Relaxed structures from a DFT study of the bcc Mo(110) / 3 atomic planes of N-terminated rock-salt TiN(111) / fcc Cu(111) junction

They can include metastable forms and reference structures, such as a clean host or a free molecule. Learned potentials proposed many of the starting structures, and made any amorphous part.

The stack (Cu58Mo49N18Ti9), relaxed in r2SCAN under constraints:
134
Lattice="5.1481 0 0 -2.5345 13.3519 0 0 0 36" pbc="T T F"
Mo 3.734 0.668 6.5
Mo 0.907 2.003 6.5
Mo 3.227 3.338 6.5
Mo 0.4 4.673 6.5
Mo 2.721 6.008 6.5
Mo -0.107 7.344 6.5
Mo 2.214 8.679 6.5
Mo -0.614 10.014 6.5
Mo 1.707 11.349 6.5
Mo -1.121 12.684 6.5
Mo 0 0 8.75
Mo 2.321 1.335 8.75
Mo -0.507 2.67 8.75
Mo 1.814 4.006 8.75
Mo -1.014 5.341 8.75
Mo 1.307 6.676 8.75
Mo -1.521 8.011 8.75
Mo 0.8 9.346 8.75
Mo -2.028 10.682 8.75
Mo 0.293 12.017 8.75
Mo 3.723 0.675 10.984
Mo 0.893 2.011 10.995
Mo 3.213 3.35 10.998
Mo 0.394 4.683 11.005
Mo 2.728 6.011 11.012
Mo -0.087 7.337 11.008
Mo 2.239 8.662 10.993
Mo -0.596 9.992 10.982
Mo 1.708 11.338 10.979
Mo -1.132 12.686 10.974
Mo 5.087 0.008 13.234
Mo 2.23 1.342 13.231
Mo 4.551 2.674 13.228
Mo 0.891 9.342 13.23
Mo -1.963 10.677 13.189
Mo 0.298 12.017 13.196
Mo 1.743 3.99 13.253
Mo 4.105 5.315 13.281
Mo 1.334 6.656 13.286
Mo -1.446 8.004 13.27
Mo 0 7.279 15.544
Mo 2.503 8.74 15.516
Mo -0.039 10.22 15.528
Mo 0.164 1.404 15.582
Mo 2.758 2.897 15.571
Mo 0.151 4.365 15.568
Mo 2.655 5.825 15.564
Mo 2.625 11.728 15.554
Mo 0.149 13.245 15.579
N 1.835 1.435 16.832
N 4.43 2.902 16.847
N 1.836 4.357 16.849
N -0.792 5.831 16.843
N 1.735 7.312 16.827
N -0.876 8.777 16.778
N 1.693 10.29 16.771
N -0.801 11.816 16.781
N 1.838 13.299 16.817
Ti -1.661 10.313 18.01
Ti 3.484 1.406 18.154
Ti 0.924 2.884 18.213
Ti 3.501 4.365 18.214
Ti 0.921 5.846 18.165
Ti 3.495 7.334 18.2
Ti 0.92 8.823 18.178
Ti 0.913 11.792 18.152
Ti -1.641 13.273 18.172
N 0.059 1.391 19.116
N 2.663 2.867 19.127
N 0.086 4.383 19.131
N 2.626 5.86 19.124
N 0.059 7.338 19.11
N 2.636 8.859 19.108
N 0.01 10.302 19.09
N 2.654 11.742 19.094
N 0.096 13.265 19.097
Cu -1.662 10.289 20.755
Cu 0.668 1.426 20.923
Cu 2.326 3.396 20.926
Cu -0.234 3.83 20.927
Cu 3.261 5.803 20.923
Cu -0.303 7.861 20.918
Cu 2.24 8.129 20.881
Cu 0.811 10.298 20.878
Cu 2.263 12.459 20.867
Cu -0.272 12.716 20.897
Cu -1.602 11.774 22.847
Cu 4.716 0.613 22.905
Cu 2.155 0.717 22.893
Cu 0.911 2.881 22.912
Cu 3.552 2.88 22.911
Cu 2.149 5.041 22.903
Cu -0.418 5.158 22.913
Cu 0.957 7.306 22.906
Cu 3.472 7.311 22.903
Cu -0.398 9.504 22.861
Cu 2.195 9.585 22.866
Cu 0.924 11.792 22.885
Cu -0.373 2.124 24.945
Cu 2.207 2.148 24.942
Cu 0.894 4.37 24.943
Cu -0.365 6.607 24.943
Cu 2.206 6.578 24.941
Cu -1.659 8.819 24.934
Cu 0.927 8.827 24.93
Cu -0.355 11.03 24.921
Cu 2.227 11.046 24.923
Cu -1.635 13.254 24.938
Cu 0.925 13.265 24.935
Cu 3.482 4.366 24.96
Cu 0.916 1.406 26.97
Cu 3.49 1.406 26.97
Cu -0.365 3.631 26.97
Cu 2.209 3.631 26.97
Cu 0.929 5.856 26.97
Cu 3.503 5.856 26.97
Cu -0.352 8.082 26.97
Cu 2.223 8.082 26.97
Cu -1.632 10.307 26.97
Cu 0.942 10.307 26.97
Cu -0.338 12.532 26.97
Cu 2.236 12.532 26.97
Cu 2.203 0.665 29.009
Cu 4.777 0.665 29.009
Cu 0.923 2.891 29.009
Cu 3.497 2.891 29.009
Cu -0.358 5.116 29.009
Cu 2.216 5.116 29.009
Cu 0.936 7.341 29.009
Cu 3.51 7.341 29.009
Cu -0.344 9.567 29.009
Cu 2.23 9.567 29.009
Cu -1.625 11.792 29.009
Cu 0.949 11.792 29.009

The stack (Cu57Mo49N18Ti9), relaxed in r2SCAN under constraints:
133
Lattice="5.1481 0 0 -2.5345 13.3519 0 0 0 36" pbc="T T F"
Mo 3.734 0.668 6.5
Mo 0.907 2.003 6.5
Mo 3.227 3.338 6.5
Mo 0.4 4.673 6.5
Mo 2.721 6.008 6.5
Mo -0.107 7.344 6.5
Mo 2.214 8.679 6.5
Mo -0.614 10.014 6.5
Mo 1.707 11.349 6.5
Mo -1.121 12.684 6.5
Mo 0 0 8.75
Mo 2.321 1.335 8.75
Mo -0.507 2.67 8.75
Mo 1.814 4.006 8.75
Mo -1.014 5.341 8.75
Mo 1.307 6.676 8.75
Mo -1.521 8.011 8.75
Mo 0.8 9.346 8.75
Mo -2.028 10.682 8.75
Mo 0.293 12.017 8.75
Mo 3.723 0.667 11.013
Mo 0.909 1.995 11.007
Mo 3.24 3.327 10.998
Mo 0.414 4.664 10.995
Mo 2.733 6.003 10.988
Mo -0.095 7.34 10.975
Mo 2.218 8.687 10.977
Mo -0.628 10.034 10.983
Mo 1.682 11.37 10.99
Mo -1.144 12.693 11.007
Mo 1.9 4.01 13.229
Mo -0.923 5.334 13.224
Mo 1.381 6.672 13.236
Mo -1.501 8.009 13.213
Mo 0.752 9.352 13.183
Mo 3.032 10.682 13.223
Mo 5.104 0.015 13.285
Mo 2.334 1.361 13.284
Mo -0.446 2.692 13.261
Mo 0.209 12.021 13.264
Mo -1.289 9.753 15.544
Mo 1.341 11.236 15.518
Mo -1.287 12.706 15.534
Mo 3.74 0.808 15.554
Mo 1.089 2.265 15.56
Mo 3.616 3.731 15.563
Mo 1.045 5.217 15.573
Mo 3.666 6.719 15.578
Mo 1.17 8.243 15.564
N 2.027 0.802 16.833
N 4.546 2.267 16.841
N 1.948 3.733 16.839
N -0.632 5.196 16.833
N 1.98 6.672 16.817
N -0.526 8.165 16.802
N 2.113 9.68 16.779
N -0.427 11.181 16.78
N 2.125 12.675 16.812
Ti 2.912 8.183 18.131
Ti 0.296 0.776 18.206
Ti 2.864 2.261 18.211
Ti 0.29 3.744 18.173
Ti 2.875 5.222 18.197
Ti 0.32 6.706 18.18
Ti 0.342 9.665 18.157
Ti 2.913 11.154 18.176
Ti 0.339 12.644 18.158
N 3.726 0.761 19.117
N 1.138 2.27 19.124
N 3.724 3.742 19.125
N 1.136 5.216 19.117
N 3.728 6.724 19.1
N 1.199 8.195 19.087
N -1.37 9.669 19.08
N 1.209 11.166 19.086
N -1.349 12.637 19.104
Cu 4.037 1.327 20.915
Cu 1.468 1.73 20.924
Cu 3.103 3.758 20.926
Cu 1.461 5.778 20.912
Cu -1.101 6.196 20.907
Cu 0.564 8.21 20.894
Cu -1.089 10.218 20.893
Cu 1.497 10.642 20.901
Cu -1.991 12.649 20.907
Cu 1.615 0.107 22.9
Cu 0.225 2.279 22.902
Cu 2.87 2.27 22.903
Cu 1.62 4.439 22.904
Cu 4.203 4.564 22.899
Cu 0.305 6.729 22.892
Cu 2.81 6.728 22.895
Cu -0.94 8.888 22.889
Cu 1.64 9.01 22.889
Cu 0.252 11.176 22.887
Cu 2.897 11.169 22.889
Cu 1.651 13.334 22.896
Cu 2.874 0.78 24.94
Cu 1.565 2.998 24.94
Cu 4.145 3.027 24.938
Cu 0.311 5.236 24.939
Cu -0.997 7.45 24.935
Cu 1.583 7.478 24.934
Cu 0.308 9.686 24.949
Cu 2.898 9.683 24.935
Cu -0.977 11.924 24.934
Cu 1.592 11.897 24.934
Cu 0.283 0.784 24.953
Cu 2.87 5.237 24.954
Cu 1.56 1.52 26.972
Cu 4.134 1.52 26.972
Cu 0.279 3.745 26.972
Cu 2.853 3.745 26.972
Cu -1.001 5.97 26.972
Cu 1.573 5.97 26.972
Cu 0.293 8.196 26.972
Cu 2.867 8.196 26.972
Cu -0.988 10.421 26.972
Cu 1.586 10.421 26.972
Cu -2.268 12.646 26.972
Cu 0.306 12.646 26.972
Cu 1.553 0.035 29.011
Cu 4.127 0.035 29.011
Cu 0.272 2.26 29.011
Cu 2.846 2.26 29.011
Cu 1.566 4.485 29.011
Cu 4.14 4.485 29.011
Cu 0.285 6.71 29.011
Cu 2.859 6.71 29.011
Cu -0.995 8.936 29.011
Cu 1.579 8.936 29.011
Cu 0.299 11.161 29.011
Cu 2.873 11.161 29.011

One of the parted halves (Mo50), relaxed in r2SCAN with the first 20 atoms held:
50
Lattice="5.1481 0 0 -2.5345 13.3519 0 0 0 36" pbc="T T F"
Mo 3.734 0.668 6.5
Mo 0.907 2.003 6.5
Mo 3.227 3.338 6.5
Mo 0.4 4.673 6.5
Mo 2.721 6.008 6.5
Mo -0.107 7.344 6.5
Mo 2.214 8.679 6.5
Mo -0.614 10.014 6.5
Mo 1.707 11.349 6.5
Mo -1.121 12.684 6.5
Mo 0 0 8.75
Mo 2.321 1.335 8.75
Mo -0.507 2.67 8.75
Mo 1.814 4.006 8.75
Mo -1.014 5.341 8.75
Mo 1.307 6.676 8.75
Mo -1.521 8.011 8.75
Mo 0.8 9.346 8.75
Mo -2.028 10.682 8.75
Mo 0.293 12.017 8.75
Mo 3.734 0.668 10.998
Mo 0.907 2.003 10.998
Mo 3.227 3.338 10.998
Mo 0.4 4.673 10.998
Mo 2.721 6.009 10.998
Mo -0.107 7.344 10.998
Mo 2.214 8.679 10.998
Mo -0.614 10.014 10.998
Mo 1.707 11.349 10.998
Mo -1.121 12.684 10.998
Mo 0 0 13.255
Mo 2.321 1.335 13.254
Mo -0.507 2.67 13.255
Mo 1.814 4.006 13.254
Mo -1.014 5.341 13.255
Mo 1.307 6.676 13.255
Mo -1.521 8.011 13.255
Mo 0.8 9.346 13.255
Mo -2.027 10.682 13.255
Mo 0.293 12.017 13.255
Mo 3.735 0.667 15.408
Mo 0.907 2.004 15.408
Mo 3.228 3.337 15.408
Mo 0.4 4.675 15.408
Mo 2.721 6.008 15.408
Mo -0.107 7.345 15.408
Mo 2.214 8.678 15.408
Mo -0.614 10.014 15.408
Mo 1.707 11.349 15.408
Mo -1.121 12.685 15.408

One of the parted halves (Cu60N18Ti9), relaxed in r2SCAN with the first 24 atoms held:
87
Lattice="5.1481 0 0 -2.5345 13.3519 0 0 0 36" pbc="T T F"
Cu 2.242 0.542 26.99
Cu 4.816 0.542 26.99
Cu 0.961 2.768 26.99
Cu 3.535 2.768 26.99
Cu -0.319 4.993 26.99
Cu 2.255 4.993 26.99
Cu 0.974 7.218 26.99
Cu 3.548 7.218 26.99
Cu -0.306 9.444 26.99
Cu 2.268 9.444 26.99
Cu -1.587 11.669 26.99
Cu 0.987 11.669 26.99
Cu 0.954 1.282 29.028
Cu 3.528 1.282 29.028
Cu -0.326 3.508 29.028
Cu 2.248 3.508 29.028
Cu 0.967 5.733 29.028
Cu 3.541 5.733 29.028
Cu -0.313 7.958 29.028
Cu 2.261 7.958 29.028
Cu -1.594 10.184 29.028
Cu 0.98 10.184 29.028
Cu -0.3 12.409 29.028
Cu 2.274 12.409 29.028
N 1.833 1.302 17.181
N 4.394 2.795 17.175
N 1.845 4.288 17.176
N -0.728 5.752 17.182
N 1.833 7.245 17.175
N -0.716 8.739 17.176
N 1.859 10.203 17.182
N -0.728 11.696 17.175
N 1.872 13.189 17.175
Ti 0.131 1.349 17.983
Ti 2.65 2.792 17.985
Ti 0.146 4.24 17.98
Ti 2.717 5.8 17.985
Ti 0.089 7.243 17.986
Ti 2.734 8.691 17.98
Ti 0.157 10.25 17.985
Ti 2.676 11.694 17.985
Ti 0.173 13.142 17.978
N 0.975 2.794 19.236
N 3.562 7.245 19.236
N 1.001 11.697 19.236
N 3.55 1.304 19.511
N 3.557 4.269 19.536
N 0.991 5.755 19.512
N 0.995 8.719 19.536
N -1.57 10.206 19.512
N -1.567 13.17 19.535
Cu 2.279 0.535 20.745
Cu -0.281 4.986 20.746
Cu 2.306 9.436 20.746
Cu 4.841 0.579 20.753
Cu 3.533 2.781 20.753
Cu 2.281 5.03 20.754
Cu 0.972 7.232 20.754
Cu -0.28 9.48 20.754
Cu -1.589 11.683 20.754
Cu 0.985 2.778 21.049
Cu 3.573 7.228 21.049
Cu 1.011 11.679 21.049
Cu 3.55 1.297 22.847
Cu 0.99 5.748 22.847
Cu -1.571 10.199 22.847
Cu 0.985 1.272 22.937
Cu -0.327 3.525 22.936
Cu 2.288 3.541 22.938
Cu 3.573 5.722 22.937
Cu -0.273 7.992 22.938
Cu 2.261 7.976 22.936
Cu 1.012 10.173 22.937
Cu -0.301 12.426 22.936
Cu 2.314 12.443 22.938
Cu -0.325 2.025 24.947
Cu 2.267 2.03 24.948
Cu 0.974 4.268 24.947
Cu -0.294 6.481 24.948
Cu 2.263 6.475 24.947
Cu -1.586 8.719 24.948
Cu -0.298 10.926 24.947
Cu 2.294 10.932 24.948
Cu 1.001 13.17 24.948
Cu 3.551 4.257 24.976
Cu 0.99 8.708 24.976
Cu -1.571 13.159 24.976

One of the parted halves (Mo49N18Ti9), relaxed in r2SCAN with the first 20 atoms held:
76
Lattice="5.1481 0 0 -2.5345 13.3519 0 0 0 36" pbc="T T F"
Mo 3.734 0.668 6.5
Mo 0.907 2.003 6.5
Mo 3.227 3.338 6.5
Mo 0.4 4.673 6.5
Mo 2.721 6.008 6.5
Mo -0.107 7.344 6.5
Mo 2.214 8.679 6.5
Mo -0.614 10.014 6.5
Mo 1.707 11.349 6.5
Mo -1.121 12.684 6.5
Mo 0 0 8.75
Mo 2.321 1.335 8.75
Mo -0.507 2.67 8.75
Mo 1.814 4.006 8.75
Mo -1.014 5.341 8.75
Mo 1.307 6.676 8.75
Mo -1.521 8.011 8.75
Mo 0.8 9.346 8.75
Mo -2.028 10.682 8.75
Mo 0.293 12.017 8.75
Mo 3.706 0.683 11.014
Mo 0.893 2.01 11.024
Mo 3.232 3.336 11.025
Mo 0.422 4.664 11.01
Mo 2.749 5.996 10.993
Mo -0.087 7.336 10.986
Mo 2.221 8.675 10.958
Mo -0.614 10.022 10.966
Mo 1.687 11.374 10.981
Mo -1.153 12.71 10.994
Mo 1.412 6.703 13.215
Mo -1.455 8.025 13.211
Mo 0.809 9.342 13.206
Mo 3.067 10.676 13.171
Mo 0.192 12.009 13.213
Mo 5.054 0.003 13.268
Mo 2.275 1.352 13.305
Mo -0.485 2.7 13.308
Mo 1.902 4.043 13.281
Mo -0.895 5.379 13.259
Mo 3.559 0.629 15.533
Mo 3.195 6.353 15.536
Mo -1.72 9.524 15.544
Mo 1.015 11.035 15.502
Mo -1.5 12.53 15.494
Mo 0.883 2.07 15.567
Mo 3.363 3.511 15.57
Mo 0.725 4.925 15.556
Mo 0.668 7.973 15.555
N -0.988 7.857 16.693
N 1.706 9.361 16.666
N -0.735 10.912 16.675
N 1.892 12.446 16.729
N 1.821 0.593 16.788
N 4.325 2.066 16.826
N 1.679 3.52 16.839
N 4.191 4.986 16.804
N 1.562 6.447 16.761
Ti 0.012 0.558 18.317
Ti 2.534 4.979 18.341
Ti -0.039 6.463 18.303
Ti 2.557 7.95 18.261
Ti 0.028 9.459 18.26
Ti 2.629 10.957 18.26
Ti 0.062 12.438 18.274
Ti 2.566 2.03 18.352
Ti -0.027 3.503 18.357
N 0.834 7.969 19.036
N -1.697 9.443 18.997
N 0.919 10.928 19.018
N 3.458 0.532 19.098
N 0.858 2.024 19.131
N 3.408 3.518 19.138
N 0.814 5.008 19.116
N 3.383 6.49 19.078
N -1.638 12.405 19.057

One of the parted halves (Cu60), relaxed in r2SCAN with the first 24 atoms held:
60
Lattice="5.1481 0 0 -2.5345 13.3519 0 0 0 36" pbc="T T F"
Cu 2.242 0.542 26.99
Cu 4.816 0.542 26.99
Cu 0.961 2.768 26.99
Cu 3.535 2.768 26.99
Cu -0.319 4.993 26.99
Cu 2.255 4.993 26.99
Cu 0.974 7.218 26.99
Cu 3.548 7.218 26.99
Cu -0.306 9.444 26.99
Cu 2.268 9.444 26.99
Cu -1.587 11.669 26.99
Cu 0.987 11.669 26.99
Cu 0.954 1.282 29.028
Cu 3.528 1.282 29.028
Cu -0.326 3.508 29.028
Cu 2.248 3.508 29.028
Cu 0.967 5.733 29.028
Cu 3.541 5.733 29.028
Cu -0.313 7.958 29.028
Cu 2.261 7.958 29.028
Cu -1.594 10.184 29.028
Cu 0.98 10.184 29.028
Cu -0.3 12.409 29.028
Cu 2.274 12.409 29.028
Cu 2.247 0.546 20.904
Cu 4.822 0.546 20.904
Cu 0.967 2.771 20.904
Cu 3.541 2.771 20.903
Cu -0.313 4.996 20.903
Cu 2.261 4.996 20.904
Cu 0.98 7.221 20.904
Cu 3.554 7.222 20.903
Cu -0.3 9.447 20.904
Cu 2.274 9.447 20.904
Cu -1.58 11.672 20.904
Cu 0.993 11.672 20.904
Cu 0.965 1.289 22.919
Cu 3.54 1.289 22.919
Cu -0.315 3.514 22.919
Cu 2.259 3.514 22.919
Cu 0.978 5.739 22.919
Cu 3.552 5.74 22.919
Cu -0.302 7.965 22.919
Cu 2.272 7.965 22.919
Cu -1.583 10.19 22.919
Cu 0.992 10.19 22.919
Cu -0.289 12.415 22.919
Cu 2.285 12.415 22.919
Cu -0.324 2.028 24.955
Cu 2.25 2.028 24.955
Cu 0.969 4.253 24.955
Cu 3.544 4.253 24.955
Cu -0.311 6.479 24.955
Cu 2.263 6.479 24.955
Cu -1.591 8.704 24.955
Cu 0.983 8.704 24.955
Cu -0.297 10.929 24.955
Cu 2.276 10.929 24.955
Cu -1.578 13.155 24.955
Cu 0.996 13.155 24.955
